Relaxed structures from a DFT study of these cases:
- an O vacancy with added N near the interface of amorphous HfO2 on amorphous In2O3
- an O vacancy near the interface of amorphous HfO2 on amorphous In2O3

They can include metastable forms and reference structures, such as a clean host or a free molecule. Learned potentials proposed many of the starting structures, and made any amorphous part.

A periodic cell (Hf40In52NO157, charge +1), relaxed in r2SCAN:
250
Lattice="11 0 0 0 11 0 0 0 26.2338" pbc="T T T"
Hf 7.728 8.126 0.206
Hf 5.588 5.476 0.3
O 9.531 7.171 0.285
O 5.823 9.474 0.272
O 10.95 4.569 0.388
In 1.796 5.664 0.523
O 3.886 6.427 0.505
O 1.033 0.848 0.572
In 9.82 0.229 0.667
O 7.706 0.886 0.761
O 2.683 3.673 0.988
O 2.757 9.687 1.114
In 4.269 8.286 1.344
In 5.692 0.357 1.393
In 0.716 2.911 1.404
O 3.747 1.283 1.592
O 6.481 7.169 1.586
O 8.654 9.376 1.638
O 9.863 2.002 1.924
In 10.738 8.326 1.86
In 7.879 2.879 2.03
O 1.517 7.22 2.027
O 5.566 4.611 2.086
In 2.084 0.168 2.447
O 6.062 2.026 2.651
In 4.167 3.088 2.675
O 0.933 4.733 2.88
O 0.182 10.173 3.035
O 8.157 4.712 3.147
O 5.58 10.205 3.243
O 1.306 1.96 3.304
In 7.474 9.281 3.299
In 6.304 6.056 3.434
O 4.284 7.486 3.36
In 10.099 5.379 3.57
In 2.349 6.447 3.736
O 10.016 7.484 3.698
In 10.234 1.501 3.97
O 8.199 2.03 4.095
O 3.467 4.55 4.125
O 7.112 7.661 4.431
O 2.639 10.597 4.51
In 6.287 0.99 4.598
O 4.289 2.05 4.648
In 1.56 3.616 4.623
In 4.212 9.085 4.8
O 10.385 3.486 4.876
O 7.869 10.482 4.939
In 0.745 9.601 5.005
O 2.218 8.07 5.193
In 8.107 3.76 5.306
O 6.296 5.124 5.391
O 1.264 5.619 5.51
O 9.164 5.572 5.643
In 8.884 7.594 5.569
O 10.685 0.497 5.714
In 4.729 3.763 5.813
In 3.167 0.911 6.143
O 5.057 10.738 6.14
O 6.637 2.495 6.214
O 1.804 2.615 6.44
O 10.32 8.908 6.446
O 4.556 7.981 6.621
In 8.954 10.575 6.674
In 10.735 4.877 6.837
In 2.569 6.772 6.91
O 7.547 7.965 7.135
O 4.086 5.258 7.196
In 5.939 6.411 7.17
O 4.175 2.388 7.476
In 0.287 1.655 7.559
O 1.858 10.971 7.642
O 9.754 3.178 7.653
In 5.656 9.451 7.837
In 6.013 1.514 7.944
O 1.45 5.062 8.115
O 7.372 10.861 8.082
O 10.082 0.147 8.412
O 9.778 6.058 8.423
O 1.522 7.741 8.411
In 2.889 3.674 8.503
O 7.167 5.228 8.607
In 0.414 9.451 8.561
O 4.68 0.028 9.039
In 8.168 7.296 9.052
O 5.921 7.78 9.069
O 1.462 2.22 9.375
In 8.938 4.004 9.428
In 2.676 0.454 9.645
In 0.541 6.238 9.553
O 9.628 8.823 9.641
O 6.468 2.412 9.742
In 8.619 10.923 9.999
O 3.995 4.373 10.073
In 6.021 4.47 10.197
O 1.382 10.038 10.426
O 10.595 4.623 10.55
O 9.331 1.974 10.606
In 5.526 0.887 10.944
O 6.676 10.106 10.868
O 3.568 7.6 11.107
In 5.683 8.107 11.126
In 0.348 2.749 11.168
O 7.894 7.4 11.162
O 7.84 4.373 11.343
O 3.56 1.305 11.399
O 0.615 7.093 11.433
In 3.541 5.599 11.731
O 5.683 5.979 11.661
In 9.74 8.256 11.748
O 1.877 4.251 11.903
In 2.006 8.688 11.883
O 9.086 10.299 11.99
O 6.744 1.276 12.544
In 8.306 2.662 12.457
O 0.891 1.445 12.831
In 0.154 5.405 12.771
In 7.55 6.005 12.761
O 10.239 3.575 13.018
In 2.882 2.455 13.067
O 5.931 8.691 13.173
O 0.239 8.982 13.239
In 7.25 10.33 13.179
O 4.387 3.976 13.305
O 9.483 6.785 13.335
O 3.224 9.118 13.526
In 10.405 10.879 13.472
N 3.901 5.362 13.892
O 9.2 1.502 14.053
O 7.218 3.528 14.259
O 1.62 3.691 14.439
O 3.672 1.097 14.595
O 6.588 6.14 14.64
O 0.754 6.313 14.639
O 8.872 9.376 14.614
Hf 0.077 2.524 14.698
Hf 4.687 8.257 14.756
In 2.299 10.483 14.782
Hf 5.479 4.335 15.014
Hf 10.494 7.949 15.073
O 6.901 0.328 15.154
O 0.499 0.451 15.23
Hf 2.376 5.338 15.46
O 1.263 8.778 15.631
Hf 7.962 2.171 15.665
O 9.674 3.57 15.714
O 6.362 8.526 15.852
O 3.426 7.106 15.981
O 3.963 9.747 16.022
O 3.658 3.78 16.061
Hf 4.969 0.678 16.188
O 9.209 6.484 16.236
O 5.957 2.568 16.354
Hf 7.196 6.835 16.54
Hf 8.109 10.021 16.476
O 9.161 0.784 16.614
O 0.875 2.364 16.714
O 5.765 5.338 16.841
O 10.077 9.283 16.884
Hf 9.419 4.697 17.326
Hf 2.325 8.436 17.28
O 1.762 5.007 17.369
Hf 0.106 0.668 17.461
O 6.278 10.721 17.498
O 3.673 1.108 17.638
O 8.083 3.184 17.558
Hf 2.604 3.049 17.676
O 7.889 8.338 17.8
O 1.584 10.303 17.821
Hf 6.308 3.934 18.126
O 0.738 7.428 18.064
O 7.721 5.586 18.308
O 4.457 3.353 18.609
O 10.643 4.421 18.809
Hf 9.989 8.574 18.821
O 8.531 10.34 18.824
O 1.512 1.55 19.022
O 10.085 1.538 19.058
O 3.236 8.956 19.094
Hf 6.609 9.648 19.121
Hf 1.259 5.773 19.347
O 5.876 7.793 19.338
Hf 2.956 0.062 19.362
O 3.201 6.205 19.549
O 2.156 3.824 19.64
O 9.087 7.184 19.928
O 4.977 10.633 19.945
Hf 0.262 2.874 20.142
O 6.163 4.444 20.15
O 10.575 9.884 20.219
Hf 7.179 6.391 20.252
Hf 8.953 0.572 20.434
Hf 4.054 7.637 20.475
O 7.217 1.773 20.592
Hf 4.111 3.601 20.554
O 0.532 7.389 20.582
O 3.701 1.637 20.802
O 7.218 10.212 21.058
O 0.328 4.87 21.184
O 1.99 10.671 21.216
O 8.471 5.096 21.302
O 9.598 2.453 21.366
Hf 5.645 0.729 21.548
O 5.498 6.655 21.51
Hf 0.885 9.042 21.714
Hf 7.479 3.457 21.847
Hf 9.949 6.483 21.827
O 1.113 2.411 21.993
O 3.224 4.694 21.985
O 7.819 7.559 22.007
O 2.815 8.016 22.02
O 5.397 2.805 22.178
O 9.356 0.079 22.375
O 10.041 8.483 22.618
O 4.282 10.886 22.745
Hf 2.498 1.016 22.814
Hf 8.073 9.522 22.881
Hf 1.352 4.402 23.011
O 6.479 4.764 23.192
O 0.702 6.438 23.169
Hf 10.255 1.737 23.301
Hf 6.488 6.789 23.382
O 6.811 0.301 23.52
O 8.243 2.779 23.55
Hf 4.465 4.362 23.618
O 6.179 8.815 23.651
O 0.838 0.553 23.836
O 3.004 2.791 23.803
O 1.184 9.006 23.804
O 9.271 6.244 23.894
O 10.794 3.606 24.002
O 4.578 6.402 23.982
Hf 2.64 7.28 23.995
O 2.509 5.197 24.511
Hf 5.041 10.28 24.551
Hf 10.486 7.845 24.674
O 8.602 8.981 24.786
O 3.152 0.409 24.869
O 3.534 8.884 24.933
O 9.365 1.085 25.037
Hf 7.436 1.735 25.105
In 9.389 4.671 25.271
O 6.933 6.528 25.399
O 4.978 3.855 25.515
Hf 1.774 10.083 25.533
O 5.483 1.115 25.579
O 1.279 7.344 25.587
In 3.524 2.232 25.869
O 7.816 3.591 26.191
O 10.881 9.495 26.225

A periodic cell (Hf40In52NO157, charge +2, net moment 1 μB), relaxed in r2SCAN:
250
Lattice="11 0 0 0 11 0 0 0 26.2338" pbc="T T T"
Hf 7.72 8.126 0.21
Hf 5.6 5.467 0.31
O 9.526 7.16 0.279
O 5.819 9.467 0.267
O 10.955 4.575 0.398
In 1.801 5.667 0.534
O 3.895 6.418 0.502
O 1.033 0.843 0.572
In 9.814 0.227 0.671
O 7.702 0.888 0.765
O 2.687 3.672 0.987
O 2.756 9.689 1.112
In 4.26 8.28 1.339
In 5.693 0.349 1.394
In 0.721 2.908 1.401
O 3.752 1.28 1.59
O 6.493 7.158 1.588
O 8.657 9.372 1.634
O 9.868 2.002 1.919
In 10.743 8.324 1.86
In 7.884 2.876 2.036
O 1.529 7.228 2.03
O 5.577 4.601 2.093
In 2.09 0.166 2.449
O 6.068 2.019 2.653
In 4.174 3.08 2.676
O 0.95 4.736 2.88
O 0.185 10.173 3.033
O 8.169 4.71 3.149
O 5.588 10.197 3.241
O 1.314 1.959 3.3
In 7.481 9.271 3.296
In 6.307 6.053 3.435
O 4.293 7.477 3.351
In 10.111 5.376 3.566
In 2.361 6.44 3.733
O 10.023 7.481 3.696
In 10.247 1.494 3.965
O 8.214 2.023 4.091
O 3.48 4.543 4.124
O 7.115 7.657 4.438
O 2.649 10.588 4.506
In 6.302 0.981 4.591
O 4.296 2.038 4.642
In 1.575 3.61 4.62
In 4.224 9.078 4.789
O 10.401 3.484 4.875
O 7.888 10.475 4.928
In 0.757 9.588 4.995
O 2.231 8.063 5.19
In 8.12 3.759 5.293
O 6.307 5.116 5.384
O 1.282 5.614 5.509
O 9.177 5.57 5.648
In 8.892 7.591 5.564
O 10.711 0.491 5.709
In 4.746 3.749 5.803
In 3.183 0.899 6.135
O 5.074 10.729 6.133
O 6.652 2.493 6.199
O 1.827 2.617 6.445
O 10.337 8.894 6.446
O 4.572 7.967 6.606
In 8.983 10.573 6.655
In 10.756 4.864 6.825
In 2.59 6.764 6.9
In 5.95 6.398 7.149
O 7.549 7.955 7.138
O 4.102 5.241 7.192
O 4.198 2.365 7.466
In 0.314 1.643 7.556
O 1.879 10.965 7.647
O 9.789 3.165 7.654
In 5.681 9.438 7.814
In 6.035 1.495 7.92
O 1.469 5.054 8.112
O 7.396 10.849 8.05
O 10.111 0.134 8.404
O 9.801 6.025 8.437
O 1.577 7.738 8.426
In 2.907 3.658 8.468
O 7.193 5.233 8.586
In 0.443 9.438 8.554
O 4.702 0.008 9.035
In 8.19 7.279 9.033
O 5.896 7.768 9.064
O 1.49 2.213 9.382
In 8.994 4.003 9.417
In 0.575 6.237 9.545
In 2.703 0.445 9.645
O 9.649 8.801 9.617
O 6.529 2.384 9.715
O 4.044 4.297 10.049
In 8.639 10.929 9.959
In 6.068 4.434 10.154
O 1.428 10.008 10.426
O 9.38 1.974 10.6
O 10.646 4.618 10.568
O 6.74 10.118 10.832
In 5.556 0.875 10.916
O 7.896 7.388 11.145
In 5.722 8.076 11.102
In 0.39 2.733 11.169
O 7.882 4.366 11.314
O 3.596 1.309 11.394
O 0.604 7.112 11.416
O 3.612 7.478 11.391
O 5.718 5.937 11.663
In 9.745 8.257 11.72
In 3.641 5.424 11.763
O 1.899 4.273 11.944
In 2.021 8.671 11.903
O 9.157 10.312 11.942
In 8.34 2.658 12.429
O 6.761 1.306 12.52
In 0.135 5.415 12.725
In 7.582 5.97 12.742
O 0.933 1.448 12.84
O 10.253 3.569 13.023
In 2.977 2.467 13.069
O 6.001 8.796 13.092
In 7.35 10.403 13.145
O 4.34 4.082 13.34
O 9.48 6.792 13.319
O 0.262 8.964 13.254
In 10.466 10.882 13.424
O 3.258 9.319 13.468
O 9.204 1.476 14.035
O 7.233 3.514 14.254
O 1.614 3.661 14.428
O 3.684 1.151 14.637
O 6.509 6.101 14.557
O 0.743 6.311 14.608
Hf 4.783 8.471 14.602
O 8.889 9.407 14.569
Hf 0.065 2.495 14.684
In 2.301 10.527 14.83
Hf 5.47 4.269 14.964
N 3.769 6.64 15.027
O 6.89 0.333 15.142
Hf 10.503 7.971 15.051
O 0.479 0.426 15.238
Hf 2.212 5.22 15.533
O 1.338 8.727 15.642
Hf 7.959 2.159 15.656
O 9.682 3.543 15.725
O 6.431 8.544 15.775
O 3.977 9.783 16.028
O 3.629 3.847 16.07
Hf 4.962 0.688 16.216
O 9.179 6.456 16.192
O 5.936 2.587 16.322
O 3.391 6.987 16.304
Hf 8.096 10 16.448
Hf 7.187 6.821 16.485
O 9.154 0.772 16.611
O 0.885 2.352 16.7
O 5.767 5.33 16.784
O 10.052 9.212 16.834
Hf 9.406 4.689 17.329
O 1.582 4.962 17.368
Hf 2.222 8.499 17.41
Hf 0.071 0.709 17.477
O 8.059 3.182 17.545
O 6.285 10.728 17.488
O 3.641 1.123 17.654
Hf 2.587 3.026 17.731
O 7.845 8.325 17.788
O 1.514 10.319 17.875
Hf 6.292 3.953 18.105
O 0.676 7.44 18.112
O 7.698 5.596 18.283
O 4.441 3.369 18.608
Hf 9.916 8.589 18.817
O 8.532 10.33 18.808
O 10.573 4.425 18.861
O 1.498 1.584 19.032
O 10.064 1.553 19.066
Hf 6.592 9.66 19.122
O 3.224 9.015 19.155
Hf 2.954 0.1 19.426
Hf 1.196 5.779 19.399
O 5.847 7.818 19.357
O 3.133 6.276 19.473
O 2.143 3.854 19.642
O 9.075 7.179 19.923
O 4.987 10.686 19.935
O 6.153 4.45 20.133
Hf 0.235 2.887 20.173
Hf 7.163 6.394 20.244
O 10.544 9.874 20.227
Hf 8.942 0.568 20.446
Hf 4.032 7.625 20.488
O 7.214 1.777 20.599
Hf 4.12 3.607 20.57
O 0.52 7.375 20.633
O 3.676 1.652 20.815
O 7.222 10.216 21.048
O 0.312 4.868 21.208
O 1.958 10.692 21.23
O 8.452 5.103 21.298
O 9.584 2.451 21.378
O 5.479 6.637 21.499
Hf 5.653 0.736 21.571
Hf 0.86 9.05 21.728
Hf 7.473 3.462 21.854
Hf 9.921 6.488 21.854
O 1.1 2.42 22.009
O 3.214 4.707 21.973
O 7.803 7.562 21.998
O 2.796 8.021 22.024
O 5.39 2.811 22.172
O 9.35 0.081 22.381
O 10.023 8.486 22.629
O 4.266 10.889 22.74
Hf 2.485 1.026 22.836
Hf 8.062 9.524 22.889
Hf 1.339 4.403 23.036
O 6.464 4.767 23.192
O 0.675 6.431 23.201
Hf 10.24 1.741 23.319
Hf 6.48 6.79 23.383
O 6.796 0.306 23.505
O 8.229 2.777 23.552
Hf 4.451 4.379 23.627
O 6.167 8.819 23.637
O 2.993 2.805 23.806
O 1.171 9.011 23.809
O 0.826 0.56 23.853
O 9.239 6.248 23.896
O 10.778 3.612 24.017
O 4.566 6.417 23.968
Hf 2.63 7.29 24.004
O 2.511 5.205 24.515
Hf 5.031 10.279 24.549
Hf 10.48 7.847 24.685
O 8.59 8.983 24.788
O 3.147 0.416 24.868
O 3.525 8.89 24.933
O 9.35 1.085 25.043
Hf 7.426 1.749 25.117
In 9.386 4.696 25.297
O 6.92 6.534 25.395
O 4.982 3.854 25.51
Hf 1.764 10.092 25.543
O 5.481 1.109 25.578
O 1.278 7.35 25.598
In 3.529 2.234 25.874
O 7.809 3.601 26.198
O 10.872 9.493 26.226

A periodic cell (Hf40In52NO157, charge +1, net moment 2 μB), relaxed in r2SCAN:
250
Lattice="11 0 0 0 11 0 0 0 26.2338" pbc="T T T"
O 10.881 9.49 0.011
Hf 7.718 8.135 0.223
Hf 5.573 5.486 0.33
O 9.525 7.152 0.275
O 5.833 9.466 0.261
O 10.984 4.572 0.409
O 3.883 6.451 0.527
In 9.834 0.231 0.642
O 1.063 0.836 0.566
In 1.8 5.694 0.587
O 7.731 0.869 0.748
O 2.718 3.68 0.991
O 2.786 9.683 1.113
In 5.727 0.343 1.393
In 0.76 2.908 1.409
In 4.304 8.293 1.41
O 3.781 1.274 1.593
O 6.496 7.18 1.636
O 8.662 9.342 1.669
O 9.902 1.989 1.893
In 10.724 8.329 1.898
In 7.925 2.866 2.042
O 5.58 4.606 2.103
O 1.515 7.256 2.077
In 2.121 0.155 2.451
O 6.099 2.018 2.642
In 4.188 3.07 2.695
O 1.008 4.759 2.888
O 8.244 4.717 3.048
O 0.193 10.194 3.059
O 5.617 10.168 3.23
O 1.367 1.958 3.289
In 7.484 9.188 3.337
In 6.483 5.947 3.449
O 4.259 7.499 3.39
In 10.148 5.345 3.599
O 10.038 7.467 3.745
In 2.363 6.443 3.782
In 10.287 1.436 3.919
O 8.249 1.995 4.09
O 3.501 4.514 4.165
O 7.158 7.579 4.498
O 2.67 10.562 4.501
In 6.333 0.95 4.569
O 4.337 1.997 4.646
In 1.579 3.607 4.651
O 10.434 3.43 4.782
In 4.227 9.05 4.84
O 7.888 10.435 4.941
In 0.78 9.58 5.022
O 2.233 8.049 5.272
O 6.4 5.014 5.409
In 8.276 3.599 5.48
O 9.214 5.498 5.649
O 1.282 5.591 5.554
O 10.716 0.471 5.694
In 8.951 7.527 5.651
In 4.791 3.712 5.809
In 3.196 0.867 6.133
O 6.686 2.393 6.215
O 5.09 10.686 6.164
O 1.836 2.572 6.449
O 10.361 8.896 6.471
O 4.604 7.913 6.631
In 8.99 10.556 6.66
In 10.756 4.928 6.96
In 2.612 6.735 6.982
In 6.005 6.341 7.13
O 4.16 5.196 7.225
O 7.563 7.898 7.18
O 9.645 3.111 7.443
In 0.32 1.595 7.527
O 4.212 2.328 7.462
O 1.881 10.903 7.616
In 6.009 1.372 7.878
In 5.716 9.339 7.857
O 1.535 5.021 8.133
O 7.404 10.767 8.076
O 10.038 6.424 8.269
O 10.12 0.11 8.396
In 2.936 3.602 8.494
O 7.281 5.157 8.584
O 1.675 7.695 8.564
In 0.392 9.304 8.566
O 4.708 10.959 9.025
In 8.254 7.179 9.07
O 5.921 7.66 9.104
In 8.721 3.522 9.342
O 1.489 2.166 9.364
In 2.668 0.361 9.61
O 6.637 2.387 9.604
In 0.64 6.09 9.669
O 9.575 8.846 9.677
In 8.634 10.815 9.981
O 4.047 4.173 10.125
O 10.433 4.397 10.083
In 6.042 4.469 10.145
O 1.361 9.983 10.432
O 9.33 1.827 10.631
In 5.583 0.842 10.869
O 6.691 10.038 10.854
In 0.351 2.848 11.101
In 5.674 8.03 11.145
O 7.897 7.321 11.173
O 3.605 1.175 11.346
O 7.811 4.275 11.318
O 3.555 7.439 11.287
O 0.466 7.13 11.444
O 1.678 4.67 11.579
O 5.703 5.908 11.692
In 3.635 5.391 11.827
In 9.686 8.262 11.789
In 1.978 8.621 11.875
O 9.068 10.297 12.027
In 8.3 2.609 12.44
O 6.723 1.244 12.516
In 7.621 5.882 12.727
O 0.959 1.57 12.781
O 10.238 3.664 12.906
In 0.203 5.502 12.924
In 3.027 2.265 13.047
O 4.42 3.777 13.14
O 5.866 8.725 13.155
In 7.229 10.31 13.183
O 0.219 9.009 13.28
O 9.466 6.783 13.395
In 10.436 10.932 13.424
O 3.156 9.195 13.513
O 9.263 1.565 14.033
O 7.232 3.507 14.222
N 4.151 6.184 14.24
O 1.618 3.919 14.258
O 6.562 6.031 14.547
O 3.678 1.06 14.629
Hf 0.134 2.642 14.612
O 8.825 9.392 14.615
O 0.776 6.411 14.744
Hf 4.598 8.291 14.692
In 2.255 10.488 14.833
Hf 5.402 4.238 14.867
O 6.902 0.353 15.149
Hf 10.455 8.024 15.112
O 0.496 0.543 15.176
Hf 7.969 2.185 15.641
Hf 2.395 5.442 15.569
O 9.703 3.614 15.681
O 1.226 8.84 15.69
O 6.306 8.498 15.788
O 3.6 3.825 15.964
O 3.889 9.777 16.089
Hf 4.955 0.653 16.221
O 9.151 6.498 16.215
O 3.374 7.174 16.217
O 5.921 2.585 16.293
Hf 7.136 6.839 16.494
Hf 8.08 10.032 16.471
O 9.155 0.791 16.602
O 0.918 2.448 16.623
O 5.734 5.318 16.734
O 10.017 9.246 16.869
Hf 9.392 4.732 17.3
Hf 0.104 0.781 17.422
O 1.745 5.049 17.377
Hf 2.286 8.515 17.355
O 8.062 3.212 17.505
O 6.268 10.722 17.494
O 3.665 1.162 17.65
Hf 2.592 3.084 17.692
O 7.809 8.345 17.781
O 1.512 10.389 17.864
Hf 6.276 3.972 18.058
O 0.693 7.469 18.108
O 7.663 5.61 18.276
O 4.424 3.431 18.576
O 10.623 4.462 18.787
Hf 9.949 8.607 18.833
O 8.519 10.346 18.811
O 1.502 1.649 18.974
O 10.08 1.571 19.041
Hf 6.591 9.658 19.131
O 3.18 9.029 19.167
Hf 2.934 0.124 19.393
Hf 1.217 5.829 19.388
O 5.836 7.824 19.363
O 2.141 3.884 19.639
O 3.155 6.274 19.558
O 9.062 7.198 19.912
O 4.969 10.679 19.932
Hf 0.241 2.927 20.146
O 6.145 4.462 20.115
Hf 7.15 6.401 20.243
O 10.532 9.904 20.248
Hf 8.953 0.584 20.428
Hf 4.109 3.644 20.548
Hf 4.033 7.672 20.509
O 7.213 1.784 20.586
O 0.505 7.42 20.629
O 3.682 1.68 20.784
O 7.213 10.224 21.052
O 0.3 4.903 21.185
O 1.95 10.728 21.217
O 9.59 2.474 21.349
O 8.449 5.118 21.29
Hf 5.643 0.752 21.549
O 5.482 6.663 21.516
Hf 0.861 9.084 21.742
Hf 7.464 3.473 21.837
Hf 9.91 6.517 21.849
O 1.104 2.454 21.991
O 3.211 4.712 21.981
O 7.81 7.573 22.003
O 2.787 8.05 22.044
O 5.386 2.828 22.159
O 9.339 0.107 22.372
O 10.021 8.511 22.64
O 4.265 10.911 22.735
Hf 2.486 1.052 22.827
Hf 8.059 9.545 22.89
Hf 1.333 4.431 23.027
O 6.468 4.777 23.188
O 0.665 6.449 23.199
Hf 10.241 1.767 23.294
Hf 6.493 6.796 23.395
O 6.795 0.309 23.505
O 8.222 2.765 23.521
Hf 4.451 4.389 23.625
O 6.168 8.826 23.637
O 0.826 0.579 23.823
O 3.002 2.813 23.814
O 1.164 9.023 23.827
O 9.226 6.266 23.9
O 10.768 3.638 24.005
O 4.574 6.425 23.983
Hf 2.631 7.298 24.017
O 2.511 5.216 24.507
Hf 5.037 10.291 24.543
Hf 10.479 7.861 24.694
O 8.587 8.999 24.801
O 3.149 0.426 24.868
O 3.53 8.905 24.919
O 9.368 1.098 25.022
Hf 7.443 1.758 25.109
In 9.405 4.728 25.323
O 6.906 6.542 25.422
O 4.992 3.874 25.514
O 5.496 1.118 25.58
O 1.279 7.35 25.608
Hf 1.786 10.091 25.558
In 3.55 2.238 25.879
O 7.846 3.582 26.185

A periodic cell (Hf40In52NO157, charge +3), relaxed in r2SCAN:
250
Lattice="11 0 0 0 11 0 0 0 26.2338" pbc="T T T"
O 10.869 9.489 0.001
Hf 7.716 8.137 0.215
Hf 5.616 5.451 0.326
O 9.521 7.165 0.279
O 5.822 9.468 0.267
O 10.973 4.553 0.38
In 1.808 5.658 0.491
O 3.909 6.408 0.5
O 1.027 0.819 0.591
In 9.81 0.23 0.656
O 7.697 0.894 0.751
O 2.679 3.66 0.996
O 2.753 9.645 1.138
In 5.69 0.336 1.399
In 0.71 2.897 1.429
In 4.291 8.263 1.356
O 3.736 1.252 1.592
O 6.497 7.162 1.613
O 8.644 9.367 1.657
O 9.863 1.977 1.942
In 10.714 8.303 1.875
In 7.878 2.841 2.033
O 1.477 7.163 2.036
O 5.556 4.591 2.11
In 2.079 0.131 2.469
O 6.048 2.003 2.663
In 4.154 3.054 2.674
O 0.892 4.67 2.908
O 0.163 10.145 3.072
O 8.144 4.667 3.167
O 5.582 10.162 3.25
O 1.287 1.902 3.334
In 7.479 9.22 3.328
O 4.273 7.438 3.369
In 6.276 6.035 3.459
In 10.083 5.358 3.598
In 2.332 6.385 3.732
O 9.991 7.472 3.735
In 10.22 1.418 3.991
O 8.186 1.95 4.09
O 3.437 4.498 4.124
O 7.088 7.62 4.487
O 2.614 10.525 4.537
In 6.272 0.931 4.596
O 4.25 1.992 4.648
In 1.536 3.556 4.636
In 4.198 9.026 4.816
O 10.359 3.396 4.927
In 0.713 9.509 5.02
O 7.845 10.415 4.982
O 2.202 7.996 5.204
In 8.071 3.703 5.265
O 6.27 5.088 5.416
O 1.215 5.55 5.521
O 9.152 5.499 5.641
In 8.858 7.515 5.625
O 10.639 0.412 5.772
In 4.712 3.708 5.793
In 3.13 0.862 6.135
O 6.599 2.456 6.202
O 5.037 10.704 6.167
O 1.752 2.574 6.484
O 10.322 8.813 6.515
O 4.55 7.935 6.649
In 8.929 10.465 6.714
In 10.701 4.715 6.832
In 2.489 6.698 6.912
O 4 5.196 7.144
In 5.867 6.343 7.192
O 7.545 7.926 7.215
O 4.131 2.332 7.482
In 0.24 1.528 7.59
O 9.732 3.034 7.73
O 1.819 10.906 7.659
In 5.651 9.399 7.832
In 5.952 1.451 7.914
O 7.358 10.858 8.094
O 1.331 5.046 8.185
In 2.786 3.634 8.397
O 9.613 5.841 8.379
O 1.582 7.687 8.476
O 10.031 10.953 8.548
In 0.443 9.368 8.612
O 7.004 5.198 8.699
In 8.082 7.15 9.116
O 5.908 7.782 9.144
O 4.677 10.965 9.069
O 1.43 2.151 9.363
In 8.922 4.016 9.431
In 0.331 6.335 9.548
In 2.671 0.399 9.631
O 6.479 2.318 9.739
O 9.974 8.149 9.796
O 3.964 4.45 9.917
In 8.481 0.219 10.002
In 5.945 4.317 10.29
O 1.416 9.965 10.457
O 9.319 2.081 10.612
O 10.552 4.705 10.646
O 6.738 10.206 10.87
In 5.481 0.888 10.99
In 0.352 2.761 11.123
In 5.733 8.3 11.159
O 7.792 4.415 11.324
O 7.682 7.345 11.275
O 3.781 7.608 11.268
O 3.524 1.193 11.412
In 3.111 5.641 11.359
O 1.206 6.74 11.519
In 9.558 8.294 11.829
O 1.934 3.978 11.853
In 2.079 8.663 11.919
O 9.129 10.367 11.884
O 5.544 5.552 12.171
O 6.766 1.371 12.542
In 8.325 2.744 12.479
O 0.884 1.458 12.821
In 0.168 5.382 12.809
In 7.58 5.908 12.934
In 2.912 2.432 13.026
O 10.237 3.585 13.027
N 4.499 5.054 13.049
O 4.707 3.619 13.113
O 0.203 8.913 13.154
O 5.96 8.905 13.18
In 7.338 10.475 13.225
O 9.483 6.761 13.292
In 10.471 10.893 13.405
O 3.259 9.151 13.555
O 9.211 1.52 14.032
O 7.362 3.823 14.285
O 1.611 3.837 14.384
O 3.687 1.151 14.615
O 6.294 6.4 14.646
O 8.921 9.464 14.557
Hf 0.131 2.549 14.662
O 0.705 6.361 14.669
Hf 4.806 8.319 14.747
In 2.348 10.527 14.799
Hf 5.485 4.414 14.964
Hf 10.507 8.027 15.083
O 6.942 0.403 15.169
O 0.513 0.461 15.2
Hf 2.285 5.427 15.568
O 1.288 8.817 15.601
Hf 8.018 2.234 15.652
O 9.747 3.587 15.723
O 3.689 3.984 15.887
O 3.469 7.091 15.863
O 6.455 8.667 15.861
O 3.997 9.77 16.058
Hf 5.015 0.721 16.191
O 9.133 6.514 16.161
O 5.984 2.634 16.262
Hf 8.134 10.078 16.494
O 9.194 0.849 16.602
O 0.964 2.39 16.641
Hf 7.188 6.916 16.59
O 5.837 5.344 16.813
O 10.073 9.269 16.852
Hf 9.424 4.747 17.306
Hf 2.359 8.511 17.266
Hf 0.14 0.739 17.442
O 1.728 5.033 17.357
O 8.114 3.217 17.539
O 6.317 10.807 17.522
O 3.709 1.184 17.625
Hf 2.624 3.056 17.703
O 7.904 8.382 17.824
O 1.591 10.348 17.799
O 0.772 7.469 18.035
Hf 6.349 3.971 18.12
O 7.745 5.628 18.313
O 4.46 3.463 18.542
O 10.651 4.481 18.782
Hf 10.016 8.62 18.843
O 8.57 10.386 18.794
O 1.55 1.625 18.966
O 10.124 1.582 19.045
O 3.248 9.013 19.065
Hf 6.632 9.686 19.129
O 5.882 7.826 19.294
Hf 2.985 0.105 19.378
Hf 1.25 5.844 19.377
O 3.19 6.28 19.52
O 2.169 3.879 19.602
O 9.083 7.253 19.934
O 4.984 10.628 19.966
Hf 0.267 2.933 20.139
O 6.169 4.479 20.134
O 10.586 9.942 20.227
Hf 7.184 6.435 20.265
Hf 8.972 0.615 20.427
Hf 4.14 3.647 20.534
Hf 4.063 7.698 20.462
O 7.224 1.809 20.578
O 0.516 7.457 20.559
O 3.741 1.68 20.734
O 7.25 10.243 21.039
O 0.337 4.92 21.16
O 2 10.724 21.189
O 8.482 5.131 21.284
O 9.607 2.494 21.351
O 5.499 6.713 21.483
Hf 5.663 0.763 21.557
Hf 0.89 9.096 21.727
Hf 7.485 3.495 21.843
Hf 9.938 6.529 21.843
O 1.134 2.46 21.963
O 3.23 4.707 21.959
O 7.823 7.578 22.02
O 2.807 8.071 21.995
O 5.399 2.84 22.163
O 9.351 0.121 22.368
O 10.04 8.525 22.622
O 4.272 10.945 22.743
Hf 2.484 1.056 22.827
Hf 8.076 9.559 22.887
Hf 1.352 4.434 23.002
O 0.715 6.477 23.14
O 6.471 4.81 23.163
Hf 10.24 1.776 23.305
Hf 6.464 6.831 23.389
O 6.804 0.339 23.499
O 8.23 2.808 23.544
Hf 4.462 4.388 23.611
O 6.169 8.859 23.621
O 0.82 0.593 23.81
O 3.004 2.816 23.802
O 1.185 9.043 23.809
O 9.289 6.27 23.899
O 4.553 6.436 23.929
O 10.786 3.651 23.976
Hf 2.632 7.312 23.978
O 2.509 5.222 24.498
Hf 5.026 10.302 24.543
Hf 10.483 7.877 24.684
O 8.588 9.002 24.791
O 3.127 0.421 24.876
O 3.536 8.901 24.929
O 9.354 1.119 25.036
Hf 7.422 1.768 25.106
In 9.396 4.708 25.295
O 6.905 6.553 25.397
O 4.985 3.865 25.5
O 5.477 1.119 25.582
O 1.285 7.363 25.581
Hf 1.78 10.077 25.572
In 3.527 2.237 25.873
O 7.803 3.622 26.201
